Relaxed structures: amorphous SiO2/HfO2 with an oxide layer of 75% Th and 25% Ta

Each slab has the added oxide between SiO2 below and HfO2 above. Learned potentials melted, quenched and relaxed it. DFT then relaxed only its middle, for up to 12 steps.

A slab (Hf24O113Si24Ta2Th6), relaxed in r2SCAN:
169
Lattice="10.5 0 0 0 10.5 0 0 0 30" pbc="T T F"
O 7.251 0.693 5.484
O 0.292 7.362 5.515
O 4.544 0.043 5.568
O 1.915 9.595 5.64
O 9.718 9.804 5.6
O 3.735 7.748 5.709
O 0.119 4.393 5.933
O 5.562 2.706 5.958
Si 5.759 1.071 6.121
Si 0.486 8.895 6.085
Si 3.477 9.357 6.09
Si 8.717 0.44 6.216
O 9.642 1.796 6.215
O 4.323 5.068 6.215
Si 0.344 5.976 6.412
Si 3.5 6.407 6.671
Si 5.507 4.121 6.83
Si 10.071 3.192 6.927
O 1.92 6.02 6.889
O 6.832 5.11 6.962
O 9.479 6.137 7.341
O 5.866 0.78 7.718
O 8.721 3.647 7.692
O 0.529 8.757 7.719
O 3.595 9.379 7.719
O 8.28 10.356 7.688
Si 8.234 5.179 7.829
O 0.654 3.058 8.143
O 4.152 6.838 8.098
O 6.113 8.684 8.104
O 5.189 3.599 8.338
Si 6.819 10.139 8.371
Si 4.563 8.34 8.523
O 0.574 0.648 8.715
O 2.995 2.163 8.714
Si 1.415 2.002 9.062
Si 0.458 9.596 9.091
Si 4.015 3.255 9.406
O 8.17 5.555 9.382
O 3.242 4.651 9.816
O 6.715 10.4 9.94
O 1.718 9.111 9.978
O 9.644 9.271 10.02
O 4.304 8.467 10.115
O 1.281 2.275 10.626
O 4.593 2.693 10.789
Si 8.332 5.85 10.928
Si 2.842 8.428 10.882
O 2.492 6.87 11.157
O 8.046 7.464 11.167
Si 3.047 5.345 11.285
Si 6.791 0.349 11.482
Si 9.02 8.82 11.458
O 7.112 5.106 11.645
O 7.194 1.872 11.696
O 9.681 5.585 11.815
Si 1.392 2.89 12.1
O 1.942 4.429 12.065
O 4.454 5.404 12.132
O 7.907 9.835 12.076
O 3.041 9.328 12.2
O 5.412 0.144 12.367
O 10.332 2.859 12.607
Th 5.75 3.308 12.563
O 10.069 8.557 12.616
Th 6.236 6.851 12.986
O 2.297 2.021 13.083
Si 4.248 9.786 13.192
Si 9.736 5.926 13.418
O 4.98 8.437 13.71
O 8.437 6.803 13.926
Si 9.758 2.955 14.103
O 6.409 5.064 14.24
O 0.544 6.488 14.161
O 8.266 2.394 14.271
O 3.694 0.084 14.449
O 9.482 4.581 14.377
O 5.239 2.392 14.604
Hf 2.025 1.153 14.882
Th 9.878 8.562 14.924
O 7.899 9.456 14.972
O 0.78 10.207 15.014
O 0.448 2.64 15.146
Th 7.102 0.897 15.444
O 2.779 4.189 15.488
Hf 4.288 3.154 16.207
Th 0.913 4.988 16.222
Th 7.556 5.058 16.199
O 5.108 4.985 16.502
O 9.581 6.705 16.578
O 5.504 7.359 16.618
O 9.032 1.084 16.689
O 2.833 1.743 16.661
O 2.755 6.682 16.737
O 6.383 2.715 16.953
O 9.152 3.719 16.995
Si 4.307 6.284 17.001
O 6.027 10.47 17.317
O 7.878 8.48 17.947
Ta 6.018 8.727 17.898
Ta 9.569 2.152 18.093
O 0.883 3.328 18.176
O 4.137 3.272 18.383
O 7.775 5.78 18.389
O 0.746 5.902 18.524
O 0.682 8.453 18.473
O 4.031 8.612 18.466
O 0.581 0.883 18.58
O 4.165 6.046 18.625
Hf 9.438 7.223 18.638
O 4.135 0.811 18.803
Hf 5.854 1.908 18.78
Hf 2.421 1.99 18.792
O 7.873 1.361 18.913
Hf 2.376 7.333 18.913
O 9.325 3.504 19.756
O 6.086 8.932 19.813
O 6.101 3.494 19.97
Hf 0.655 4.532 20.023
Hf 4.269 4.66 20.082
Hf 7.66 4.817 20.138
O 9.291 8.764 20.076
Hf 0.605 9.895 20.06
Hf 4.102 9.857 20.142
O 2.428 3.473 20.239
Hf 7.837 10.194 20.171
O 2.368 8.733 20.382
O 2.351 0.729 20.52
O 2.448 6.002 20.521
O 9.457 6.016 20.485
O 5.96 0.757 20.595
O 5.935 5.892 20.642
O 9.543 0.694 20.674
O 0.699 4.818 22.225
O 4.199 4.816 22.223
O 7.696 4.819 22.226
O 0.7 10.069 22.222
O 4.197 10.065 22.224
O 7.696 10.068 22.221
O 0.699 2.095 22.418
O 4.198 2.092 22.418
O 7.697 2.095 22.417
O 0.697 7.344 22.416
O 4.198 7.341 22.418
O 7.697 7.343 22.417
Hf 2.447 0.978 22.709
Hf 5.947 0.978 22.708
Hf 9.448 0.981 22.704
Hf 2.446 6.227 22.706
Hf 5.947 6.227 22.709
Hf 9.447 6.229 22.709
Hf 0.699 3.564 23.809
Hf 4.199 3.563 23.806
Hf 7.698 3.563 23.808
Hf 0.699 8.814 23.805
Hf 4.198 8.811 23.807
Hf 7.698 8.814 23.804
O 2.448 2.414 24.235
O 5.948 2.414 24.234
O 9.448 2.416 24.233
O 2.448 4.855 24.179
O 5.945 4.854 24.181
O 9.447 4.857 24.181
O 2.447 7.663 24.231
O 5.948 7.664 24.233
O 9.448 7.666 24.232
O 2.447 10.104 24.18
O 5.948 10.105 24.18
O 9.447 10.107 24.174

A slab (Hf24O113Si24Ta2Th6), relaxed in r2SCAN:
169
Lattice="10.5 0 0 0 10.5 0 0 0 30" pbc="T T F"
O 6.674 5.241 5.352
O 9.338 4.465 5.493
O 5.724 2.921 5.596
O 8.583 6.984 5.582
O 5.652 0.36 5.726
O 3.814 4.537 5.807
O 0.122 8.522 5.824
O 7.84 9.416 5.82
O 0.932 2.723 5.869
Si 8.158 5.497 5.982
O 5.369 8.294 5.972
O 1.144 0.239 6.067
Si 5.435 4.437 6.051
O 3.397 1.702 6.159
O 3.029 6.829 6.188
Si 9.041 8.372 6.238
Si 5.002 1.686 6.342
Si 0.051 3.935 6.447
Si 6.322 9.556 6.386
Si 1.845 1.586 6.569
O 1.177 5.092 6.669
O 2.973 9.179 6.713
Si 1.333 9.261 6.67
Si 2.759 5.348 6.77
Si 4.019 7.942 6.804
O 5.596 4.886 7.613
O 8.157 5.403 7.609
O 9.838 3.473 7.841
O 5.412 1.902 7.887
O 8.956 8.503 7.86
O 6.14 9.698 8.004
O 1.737 1.59 8.189
O 4.577 7.365 8.241
O 0.969 8.95 8.227
O 3.217 5.222 8.352
Si 8.679 4.283 8.659
Si 4.744 5.787 8.666
O 9.903 0.354 8.922
Si 9.995 9.21 8.872
O 7.448 3.324 9.118
Si 6.214 2.304 9.243
Si 0.815 1.05 9.409
Si 5.804 10.112 9.528
O 4.237 0.104 9.64
O 6.732 0.904 9.854
O 9.279 4.946 9.996
O 5.172 5.624 10.188
O 1.635 10.361 10.177
O 5.269 3.044 10.341
O 9.738 8.675 10.343
O 0.741 2.22 10.55
O 6.027 9.013 10.681
Si 3.117 10.359 10.781
Si 5.643 4.399 11.149
O 7.175 4.612 11.523
Si 8.657 5.239 11.469
O 3.525 8.981 11.514
O 8.539 6.825 11.716
O 2.979 1.197 11.803
Si 1.708 2.368 11.838
Si 9.582 8.067 11.828
O 2.502 3.78 11.902
Si 5.102 8.719 12.015
O 0.48 7.58 12.411
O 5.393 7.238 12.513
O 4.977 4.31 12.638
O 9.506 4.521 12.634
O 8.918 9.172 12.863
Si 3.417 4.245 13.171
O 5.25 9.794 13.213
O 1.164 2.079 13.312
O 3.114 5.756 13.566
O 2.19 9.684 13.942
Hf 2.773 0.971 14.097
Si 9.22 4.674 14.243
Th 1.81 7.543 14.167
Th 5.75 6.184 14.416
O 3.375 3.3 14.511
O 7.813 5.386 14.5
Ta 8.618 9.255 14.729
O 0.006 5.495 14.859
O 6.93 8.161 14.916
O 9.359 3.243 15.002
O 4.12 7.846 15.005
O 4.509 1.022 15.176
Hf 5.418 9.593 15.241
O 7.219 0.067 15.343
O 9.721 7.926 15.423
O 9.748 0.101 15.47
O 1.922 1.288 15.837
Th 1.206 3.595 15.906
O 6.206 3.422 16.063
O 2.133 5.976 16.23
Th 8.294 1.79 16.54
Ta 4.67 2.462 16.62
O 1.675 8.35 16.611
O 5.256 6.031 16.755
Hf 10.488 6.612 16.863
Hf 3.527 7.266 17.014
O 4.893 8.946 17.129
Th 0.884 0.007 17.345
O 10.458 2.208 17.254
O 5.488 1.104 17.497
O 3.016 3.094 17.498
O 0.209 4.754 17.538
O 8.463 6.359 17.567
Hf 6.69 4.806 17.787
O 9.027 0.097 18.09
O 8.139 3.442 18.116
O 5.184 3.629 18.434
O 3.067 10.306 18.551
O 0.094 7.348 18.733
Hf 5.16 9.952 18.894
O 3.318 6.973 18.987
O 6.56 8.29 19.245
O 0.978 1.206 19.425
Th 10.263 3.419 19.425
O 6.756 5.789 19.543
Hf 8.438 7.03 19.461
Hf 3.549 3.613 19.637
O 6.575 0.553 19.672
O 1.777 4.643 19.808
Hf 8.38 0.075 19.979
Hf 5.146 7.027 20.089
Hf 1.313 6.825 20.197
Hf 2.284 0.096 20.357
O 9.607 5.584 20.416
O 1.617 8.712 20.45
O 3.635 1.785 20.484
O 9.036 8.722 20.507
O 4.344 8.916 20.523
O 9.155 1.799 20.56
O 4.304 5.232 20.572
O 0.344 0.037 22.166
O 5.593 0.028 22.162
O 0.338 3.545 22.163
O 5.587 3.531 22.157
O 5.594 7.027 22.165
O 0.346 7.051 22.174
O 3.057 3.534 22.35
O 3.063 0.035 22.359
O 8.313 0.035 22.362
O 8.31 3.541 22.357
O 3.064 7.037 22.362
O 8.316 7.039 22.369
Hf 4.174 1.785 22.639
Hf 9.423 1.79 22.643
Hf 4.177 5.284 22.64
Hf 4.179 8.785 22.645
Hf 9.428 5.289 22.653
Hf 9.432 8.79 22.657
Hf 6.839 0.033 23.75
Hf 1.589 3.538 23.746
Hf 6.835 3.534 23.745
Hf 1.59 0.038 23.751
Hf 1.595 7.039 23.757
Hf 6.841 7.032 23.753
O 0.289 1.797 24.117
O 5.538 1.785 24.116
O 0.297 5.294 24.127
O 5.542 5.277 24.119
O 0.295 8.797 24.137
O 5.544 8.781 24.123
O 2.733 1.789 24.169
O 7.98 1.786 24.168
O 2.739 5.284 24.168
O 7.985 5.282 24.178
O 2.739 8.79 24.174
O 7.985 8.786 24.18

A slab (Hf24O113Si24Ta2Th6), relaxed in r2SCAN:
169
Lattice="10.5 0 0 0 10.5 0 0 0 30" pbc="T T F"
O 9.456 5.36 5.387
O 6.75 5.894 5.409
O 4.896 7.964 5.383
O 4.37 0.25 5.684
O 0.571 7.324 5.683
O 1.628 4.806 5.769
O 4.18 5.397 5.841
O 2.514 9.02 5.785
Si 5.356 6.507 6.002
O 6.089 2.103 6.15
O 3.513 2.834 6.128
Si 0.357 5.767 6.122
Si 4.083 9.208 6.107
O 0.042 10.028 6.137
Si 8.049 5.33 6.214
Si 1.043 8.726 6.344
Si 3.06 4.377 6.442
Si 4.574 1.642 6.501
O 7.927 3.803 6.722
O 8.487 1.21 6.919
Si 7.349 2.369 7.131
Si 9.803 0.37 7.341
O 8.207 6.273 7.534
O 5.62 6.753 7.585
O 0.142 5.611 7.743
O 4.476 9.098 7.688
O 1.114 8.47 7.936
O 0.369 1.413 8.046
O 4.504 1.344 8.106
O 2.906 4.525 8.065
Si 4.758 7.742 8.522
O 9.441 9.755 8.47
Si 9.351 6.058 8.648
O 6.78 2.412 8.667
O 3.315 7.041 8.688
O 5.016 4.183 9.024
Si 0.017 8.71 9.094
Si 5.249 2.539 9.184
Si 3.759 5.311 9.155
O 9.61 7.451 9.334
Si 0.881 1.793 9.475
O 2.199 2.62 9.762
O 8.946 5.139 9.903
O 5.556 8.015 9.883
O 0.515 9.147 10.543
O 0.759 4.713 10.724
O 3.475 5.215 10.719
O 5.156 2.2 10.753
O 0.202 2.077 10.903
Si 1.421 3.332 11.131
O 4.846 10.257 11.124
Si 9.808 5.295 11.307
Si 5.06 8.676 11.306
O 3.601 7.998 11.527
O 10.044 6.823 11.79
Si 5.367 1.065 11.963
Si 10.431 8.408 11.96
Si 3.266 4.929 12.307
O 6.932 0.864 12.436
O 2.408 3.498 12.35
O 9.294 4.267 12.387
O 6.225 8.467 12.409
O 9.137 9.245 12.408
O 2.321 6.114 12.846
O 1.279 8.518 12.835
Si 2.687 7.716 12.854
O 4.608 4.737 13.148
O 4.486 1.325 13.277
Ta 7.503 9.447 13.529
Th 8.803 2.404 13.616
O 3.651 8.099 14.038
O 0.401 2.279 14.366
O 8.372 0.383 14.624
Si 4.784 4.75 14.799
O 8.051 8.25 14.763
O 7.98 3.675 15.041
O 5.976 9.772 15.015
O 5.914 5.864 15.197
O 5.141 3.316 15.378
O 3.431 5.382 15.429
O 1.097 7.59 15.457
Th 4.521 1.173 15.555
O 0.651 0.134 15.889
Si 0.85 1.769 15.854
Th 4.712 7.864 15.9
O 3.198 9.777 16.172
O 2.372 2.183 16.324
O 9.859 5.587 16.421
Th 7.786 5.261 16.51
Th 1.489 5.506 16.557
Ta 1.414 9.009 16.56
Th 7.989 9.854 16.663
O 10.198 2.386 16.837
O 6.393 1.197 16.989
O 6.653 7.816 17.096
O 2.819 7.402 17.181
O 9.93 8.64 17.206
O 7.96 3.644 18.377
O 1.409 3.941 18.46
O 4.68 3.575 18.599
O 1.476 9.081 18.592
O 8.362 0.995 18.659
O 4.436 1.097 18.694
O 4.669 8.865 18.739
Hf 6.31 2.275 18.765
Hf 9.873 2.382 18.808
O 8.171 6.345 18.756
O 1.067 6.503 18.788
O 1.143 1.303 18.857
O 4.709 6.351 18.855
O 8.053 8.9 18.89
Hf 2.887 2.473 18.989
Hf 9.829 7.715 19.027
Hf 3.007 7.696 19.199
Hf 6.355 7.703 19.185
O 9.902 3.881 20.21
Hf 1.149 5.049 20.248
Hf 4.71 4.903 20.262
Hf 8.126 4.953 20.265
Hf 4.627 10.3 20.264
Hf 8.184 10.323 20.339
Hf 1.202 10.366 20.285
O 6.44 3.824 20.418
O 10.008 9.153 20.409
O 6.423 1.17 20.534
O 2.909 3.855 20.489
O 2.917 9.166 20.626
O 6.354 9.163 20.624
O 2.904 1.207 20.722
O 9.876 1.175 20.729
O 2.862 6.366 20.733
O 9.886 6.382 20.74
O 6.463 6.356 20.754
O 1.154 0.011 22.393
O 4.664 0.011 22.395
O 8.155 0.009 22.398
O 1.154 5.261 22.393
O 4.661 5.262 22.395
O 8.155 5.258 22.397
O 1.154 2.534 22.586
O 4.657 2.536 22.588
O 8.153 2.534 22.594
O 1.156 7.785 22.585
O 4.659 7.786 22.589
O 8.157 7.784 22.591
Hf 2.906 1.422 22.877
Hf 6.405 1.418 22.882
Hf 9.904 1.419 22.88
Hf 2.907 6.671 22.877
Hf 6.407 6.669 22.881
Hf 9.905 6.67 22.879
Hf 1.155 4.005 23.975
Hf 4.656 4.005 23.978
Hf 8.155 4.005 23.98
Hf 1.158 9.255 23.976
Hf 4.66 9.255 23.978
Hf 8.158 9.254 23.98
O 2.907 0.048 24.346
O 2.905 5.298 24.347
O 6.406 0.045 24.356
O 9.906 0.047 24.353
O 2.904 2.857 24.401
O 6.403 2.855 24.408
O 9.906 2.857 24.405
O 6.405 5.295 24.354
O 9.904 5.297 24.352
O 2.907 8.108 24.403
O 6.407 8.104 24.407
O 9.909 8.107 24.403

A slab (Hf24O113Si24Ta2Th6), relaxed in r2SCAN:
169
Lattice="10.5 0 0 0 10.5 0 0 0 30" pbc="T T F"
O 3.771 7.743 5.406
O 9.585 5.311 5.509
O 9.465 2.635 5.632
O 9.933 0.17 5.684
O 1.26 6.575 5.683
O 5.697 9.625 5.686
O 1.648 9.165 5.784
O 7.476 1.032 6.046
Si 2.315 7.725 6.102
O 9.752 8.157 6.062
Si 10.224 6.617 6.247
O 6.062 6.858 6.177
Si 5.131 8.196 6.193
Si 9.016 1.282 6.4
O 4.958 1.707 6.383
Si 9.757 3.975 6.437
Si 0.182 9.459 6.399
Si 6.038 0.501 6.509
O 5.662 4.224 6.751
O 0.708 3.971 7.154
Si 4.71 3.021 7.321
O 3.136 3.356 7.349
Si 5.891 5.716 7.351
O 8.655 4.036 7.626
O 2.402 7.455 7.712
O 9.818 6.382 7.819
O 4.741 8.423 7.763
O 9.345 1.273 8.021
O 0.458 9.829 7.975
O 6.136 0.165 8.069
Si 1.774 3.389 8.22
O 4.539 5.926 8.242
O 7.151 5.95 8.34
Si 8.667 5.42 8.46
Si 3.788 7.325 8.519
O 1.317 1.88 8.65
Si 0.189 0.711 8.809
O 5.104 2.772 8.865
O 2.048 4.252 9.551
Si 6.024 10.409 9.727
O 9.094 5.085 9.961
O 3.413 7.53 10.068
O 4.537 9.811 10.149
O 10.421 0.525 10.379
Si 5.119 2.55 10.432
O 6.099 1.295 10.563
O 7.116 9.486 10.555
O 3.549 2.37 10.829
O 9.213 7.603 10.772
Si 2.471 3.593 10.985
Si 4.133 8.567 11.132
Si 9.415 6.036 11.242
Th 0.729 8.309 11.211
O 5.647 3.795 11.303
O 1.136 2.857 11.513
O 0.509 6.152 11.593
Si 0.558 1.356 11.717
O 5.466 8.009 11.798
O 3.229 4.721 11.886
O 1.692 0.281 12.058
Si 6.782 8.927 12.107
O 2.965 8.661 12.236
O 8.457 5.52 12.424
Si 4.751 4.501 12.474
O 9.872 1.559 12.778
O 5.623 5.719 13.015
O 6.351 10.218 12.989
O 7.724 8.016 13.086
O 0.324 8.849 13.259
O 4.536 3.473 13.725
Hf 2.249 9.863 13.828
Ta 7.337 6.021 13.937
O 4.015 0.212 14.124
Si 5.63 0.231 14.358
Si 10.084 1.437 14.406
O 1.181 0.955 14.557
O 6.175 1.737 14.679
O 9.076 0.288 14.864
Si 5.602 3.206 14.955
O 6.809 4.341 14.997
O 9.009 6.133 15.024
Th 9.25 8.604 15.038
O 10.145 2.811 15.249
O 2.02 8.244 15.163
O 6.612 7.032 15.34
O 1.666 4.891 15.563
O 6.028 9.822 15.609
Th 2.362 2.68 15.907
O 3.942 6.211 15.907
Ta 2.192 6.66 16.178
O 4.69 3.43 16.267
O 2.682 0.659 16.742
Th 9.639 4.505 16.779
O 0.191 9.368 16.799
Th 5.773 5.761 17.015
O 8.227 9.053 16.954
O 0.554 6.307 17.344
Hf 6.377 9.693 17.532
O 1.172 3.087 17.7
Hf 1.948 9.64 17.677
O 8.119 3.177 17.809
O 2.696 7.689 17.834
O 5.438 7.994 17.92
O 5.08 0.616 17.999
O 7.891 6.004 17.974
Hf 9.459 9.65 18.448
O 7.862 0.487 18.823
O 0.644 0.592 18.851
O 4.397 5.847 18.925
O 4.394 2.865 19.328
O 10.1 4.45 19.261
O 0.601 8.614 19.269
O 7.929 8.471 19.407
Th 0.952 6.308 19.605
O 3.01 9.732 19.561
Hf 7.801 2.8 19.669
Hf 0.86 2.857 19.661
Hf 4.346 7.93 19.658
Hf 4.421 0.898 19.754
Hf 7.722 6.4 19.897
O 6.713 4.492 20.035
O 5.57 9.617 20.124
O 2.249 4.344 20.164
Hf 4.297 4.451 20.311
O 9.553 2.23 20.584
Hf 1.061 10.137 20.605
Hf 7.499 10.054 20.641
O 2.333 1.484 20.667
O 6.318 1.539 20.658
O 9.505 6.761 20.726
O 2.748 7.146 20.714
O 5.961 7.059 20.697
O 9.56 10.079 20.702
O 0.806 3.287 22.296
O 4.311 3.286 22.29
O 7.81 3.288 22.293
O 0.811 8.538 22.306
O 4.313 8.539 22.306
O 7.814 8.541 22.308
O 0.81 0.76 22.494
O 4.311 0.759 22.493
O 7.811 0.76 22.501
O 0.812 6.012 22.494
O 4.312 6.012 22.489
O 7.811 6.015 22.495
Hf 2.56 1.876 22.776
Hf 6.06 1.875 22.778
Hf 9.56 1.878 22.782
Hf 2.562 7.129 22.787
Hf 6.061 7.13 22.786
Hf 9.562 7.13 22.788
Hf 0.81 4.541 23.88
Hf 4.311 4.539 23.875
Hf 7.809 4.539 23.878
Hf 0.81 9.794 23.889
Hf 4.31 9.793 23.89
Hf 7.811 9.792 23.893
O 2.562 3.248 24.246
O 6.059 3.245 24.247
O 2.56 0.443 24.311
O 6.057 0.441 24.314
O 9.562 0.443 24.315
O 9.557 3.247 24.253
O 2.562 5.688 24.308
O 6.058 5.687 24.308
O 9.56 5.688 24.308
O 2.56 8.5 24.26
O 6.062 8.497 24.262
O 9.563 8.5 24.264

A slab (Hf24O113Si24Ta2Th6), relaxed in r2SCAN:
169
Lattice="10.5 0 0 0 10.5 0 0 0 30" pbc="T T F"
O 0.125 0.099 5.282
O 0.422 7.996 5.34
O 2.744 9.601 5.489
O 8.546 9.056 5.586
O 8.246 1.367 5.707
Si 1.164 9.407 5.748
O 8.871 6.288 5.849
O 7.656 3.997 5.891
Si 9.131 0.048 5.989
Si 9.46 7.758 6.069
O 4.395 0.877 6.439
O 6.388 6.367 6.426
O 4.925 8.612 6.504
Si 7.702 5.45 6.625
Si 7.792 2.586 6.696
Si 3.871 9.848 6.674
O 3.899 6.18 7.146
Si 5.206 7.167 7.187
O 6.352 2.299 7.35
O 3.931 3.467 7.25
O 1.158 9.436 7.359
Si 4.771 2.083 7.482
O 9.299 10.493 7.618
O 9.624 7.905 7.705
O 8.867 2.793 7.907
Si 3.706 4.853 8.082
O 7.91 5.144 8.231
Si 10.282 9.322 8.166
O 3.472 9.816 8.262
O 2.251 5.004 8.781
O 5.641 7.363 8.752
O 4.45 1.598 8.995
Si 8.786 3.986 9.018
O 4.861 4.963 9.278
O 10.2 4.691 9.354
Si 3.699 0.251 9.569
O 0.014 9.393 9.743
Si 1.196 4.552 9.939
Si 5.243 6.423 9.99
O 2.221 0.344 10.216
O 8.081 3.472 10.341
O 1.333 2.968 10.379
O 4.569 10.134 10.81
Si 0.892 10.159 10.849
O 6.508 6.63 11.041
O 4.016 6.674 10.985
O 1.579 5.286 11.312
O 0.085 0.923 11.447
O 4.717 2.995 11.691
Si 0.691 2.375 11.756
Si 8.347 3.424 11.927
O 1.14 9.157 12.078
O 9.901 3.19 12.297
Th 3.523 4.792 12.257
Si 4.661 9.995 12.423
O 7.306 2.344 12.466
O 8.047 4.89 12.545
Si 6.113 7.162 12.521
O 5.728 8.752 12.722
Si 5.712 2.389 12.815
O 1.885 2.462 12.879
O 5.384 0.79 13.089
O 5.145 6.174 13.347
O 3.329 9.665 13.262
O 10.079 6.495 13.435
O 7.496 7.174 13.476
Si 8.598 5.926 13.632
Si 1.729 9.445 13.579
O 5.544 3.445 14.027
O 1.003 0.107 14.386
O 1.573 7.995 14.38
Si 2.173 2.655 14.505
O 2.867 4.176 14.486
O 8.442 0.452 14.56
Si 0.239 7.161 14.779
Th 7.16 9.369 15.02
O 8.378 5.27 15.104
O 3.265 1.636 15.15
O 0.84 2.851 15.395
Th 5.997 5.162 15.374
O 9.557 8.093 15.422
O 0.55 5.939 15.815
Th 10.007 1.035 16.004
O 4.151 6.345 15.955
O 5.15 9.965 15.976
O 6.351 7.54 16.347
O 5.839 2.199 16.456
Th 2.499 5.034 16.707
Ta 4.262 1.202 16.794
O 8.567 2.934 16.752
Hf 4.334 8.235 16.933
O 8.359 9.842 16.911
Hf 9.485 4.655 16.983
O 0.472 9.608 17.074
Ta 9.497 8.44 17.445
O 8.944 6.574 17.457
O 3.223 10.057 17.496
O 3.167 2.724 17.563
O 6.199 4.731 17.568
O 2.53 7.19 17.684
O 0.69 4.269 17.951
O 0.734 1.396 18.217
Hf 6.794 2.713 18.215
O 5.234 1.226 18.604
O 5.116 8.046 18.715
Hf 1.551 10.068 18.803
O 8.456 4.534 18.901
Th 7.017 6.52 18.851
O 8.118 1.501 19.035
O 0.27 8.127 19.043
O 8.257 8.458 19.039
Hf 1.785 2.822 19.212
O 2.913 4.924 19.17
Hf 1.867 6.803 19.58
O 2.705 1.003 19.817
O 5.563 3.311 20.04
O 2.644 8.702 20.056
O 0.163 2.96 20.445
O 0.117 10.236 20.385
Hf 4.522 1.423 20.491
O 0.399 5.967 20.543
Hf 9.252 1.327 20.598
O 5.555 6.362 20.605
Hf 9.432 4.638 20.699
Hf 4.284 4.746 20.698
Hf 4.494 8.233 20.674
Hf 9.408 8.51 20.686
O 5.038 10.075 20.946
O 8.334 6.562 21.019
O 3.094 3.082 21.103
O 3.096 6.529 21.197
O 8.236 10.047 21.232
O 8.224 3.034 21.272
O 4.156 1.287 22.802
O 9.408 1.288 22.813
O 4.156 4.794 22.807
O 9.408 4.791 22.814
O 4.156 8.287 22.804
O 9.409 8.285 22.813
O 1.629 1.287 23
O 6.881 1.288 23.003
O 1.627 4.791 22.994
O 6.882 4.789 23.004
O 1.626 8.284 23
O 6.88 8.289 23.006
Hf 2.745 3.04 23.281
Hf 7.998 3.038 23.294
Hf 2.747 6.538 23.286
Hf 7.998 6.54 23.297
Hf 2.744 10.036 23.283
Hf 7.996 10.038 23.296
Hf 0.164 1.286 24.394
Hf 5.406 1.287 24.388
Hf 0.164 4.787 24.395
Hf 5.41 4.788 24.391
Hf 0.162 8.285 24.398
Hf 5.406 8.288 24.392
O 1.311 3.04 24.811
O 4.114 3.039 24.756
O 6.555 3.038 24.815
O 9.368 3.038 24.768
O 1.31 6.533 24.818
O 4.112 6.547 24.765
O 6.554 6.536 24.819
O 9.366 6.544 24.774
O 1.311 10.035 24.817
O 4.113 10.039 24.756
O 6.555 10.038 24.819
O 9.369 10.039 24.767
